Relaxed structures: TiPtGe

Films of TiPtGe with (010) faces were cut to different thicknesses. Each has the bulk's composition, and bare surfaces. The in-plane lattice was held at the bulk's, and all atoms relaxed.

The (010) surface of TiPtGe (Pnma), 3.9 Å film, relaxed in r2SCAN:
12
Lattice="7.5146 0 0 0 6.4057 0 0 0 14.9343" pbc="T T F"
Ge 0.792 1.692 6.078
Ge 2.965 4.895 6.078
Pt 3.292 1.058 6.672
Pt 0.466 4.26 6.672
Ti 6.169 0.168 7.003
Ti 5.102 3.371 7.003
Ti 2.412 3.035 7.931
Ti 1.345 6.238 7.931
Pt 7.049 2.145 8.262
Pt 4.223 5.348 8.262
Ge 4.549 1.511 8.856
Ge 6.722 4.714 8.856

The (010) surface of TiPtGe (Pnma), 3.9 Å film, relaxed in PBEsol:
12
Lattice="7.4901 0 0 0 6.3399 0 0 0 14.9343" pbc="T T F"
Ge 0.826 1.688 6.063
Ge 2.919 4.858 6.063
Pt 3.293 1.056 6.689
Pt 0.452 4.226 6.689
Ti 6.16 0.149 6.98
Ti 5.075 3.319 6.98
Ti 2.415 3.021 7.954
Ti 1.33 6.191 7.954
Pt 7.038 2.114 8.245
Pt 4.197 5.284 8.245
Ge 4.571 1.482 8.871
Ge 6.664 4.652 8.871

The (010) surface of TiPtGe (Pnma), 5.8 Å film, relaxed in r2SCAN:
18
Lattice="7.5146 0 0 0 6.4057 0 0 0 16.8686" pbc="T T F"
Ge 0.949 1.671 6.209
Ge 2.809 4.874 6.209
Pt 3.27 0.966 6.59
Pt 0.487 4.169 6.59
Ti 6.368 0.205 6.752
Ti 4.904 3.408 6.752
Ge 4.693 1.475 8.434
Pt 7.129 2.105 8.434
Ti 2.329 3.05 8.434
Ge 6.578 4.677 8.434
Pt 4.143 5.308 8.434
Ti 1.428 6.253 8.434
Ti 6.368 0.205 10.117
Ti 4.904 3.408 10.117
Pt 3.27 0.966 10.279
Pt 0.487 4.169 10.279
Ge 0.949 1.671 10.66
Ge 2.809 4.874 10.66

The (010) surface of TiPtGe (Pnma), 5.8 Å film, relaxed in PBEsol:
18
Lattice="7.4901 0 0 0 6.3399 0 0 0 16.8686" pbc="T T F"
Ge 0.898 1.615 6.192
Ge 2.847 4.785 6.192
Pt 3.231 0.965 6.615
Pt 0.514 4.135 6.615
Ti 6.232 0.222 6.75
Ti 5.003 3.392 6.75
Ge 4.71 1.507 8.434
Pt 7.189 2.094 8.434
Ti 2.33 2.98 8.434
Ge 6.525 4.677 8.434
Pt 4.046 5.264 8.434
Ti 1.415 6.149 8.434
Ti 6.232 0.222 10.118
Ti 5.003 3.392 10.118
Pt 3.231 0.965 10.253
Pt 0.514 4.135 10.253
Ge 0.898 1.615 10.676
Ge 2.847 4.785 10.676

The (010) surface of TiPtGe (Pnma), 7.7 Å film, relaxed in r2SCAN:
24
Lattice="7.5146 0 0 0 6.4057 0 0 0 18.803" pbc="T T F"
Ge 0.931 1.65 6.123
Ge 2.826 4.853 6.123
Pt 3.262 0.962 6.65
Pt 0.495 4.165 6.65
Ti 6.316 0.272 6.793
Ti 4.956 3.475 6.793
Ti 2.403 3.021 8.215
Ti 1.354 6.224 8.215
Pt 7.04 2.177 8.342
Pt 4.232 5.38 8.342
Ge 4.669 1.574 8.553
Ge 6.603 4.776 8.553
Ge 0.911 1.629 10.25
Ge 2.846 4.832 10.25
Pt 3.282 1.026 10.461
Pt 0.475 4.228 10.461
Ti 6.16 0.182 10.588
Ti 5.111 3.384 10.588
Ti 2.558 2.931 12.01
Ti 1.199 6.134 12.01
Pt 7.019 2.241 12.153
Pt 4.253 5.443 12.153
Ge 4.689 1.553 12.68
Ge 6.583 4.756 12.68

The (010) surface of TiPtGe (Pnma), 7.7 Å film, relaxed in PBEsol:
24
Lattice="7.4901 0 0 0 6.3399 0 0 0 18.803" pbc="T T F"
Ge 0.936 1.626 6.141
Ge 2.809 4.796 6.141
Pt 3.265 0.952 6.647
Pt 0.48 4.122 6.647
Ti 6.264 0.281 6.788
Ti 4.971 3.45 6.788
Ti 2.376 2.987 8.254
Ti 1.369 6.157 8.254
Pt 7.029 2.159 8.354
Pt 4.206 5.329 8.354
Ge 4.657 1.574 8.546
Ge 6.578 4.744 8.546
Ge 0.912 1.596 10.257
Ge 2.833 4.765 10.257
Pt 3.284 1.011 10.449
Pt 0.461 4.181 10.449
Ti 6.121 0.183 10.549
Ti 5.114 3.353 10.549
Ti 2.519 2.889 12.015
Ti 1.226 6.059 12.015
Pt 7.01 2.218 12.156
Pt 4.225 5.388 12.156
Ge 4.681 1.544 12.662
Ge 6.554 4.714 12.662
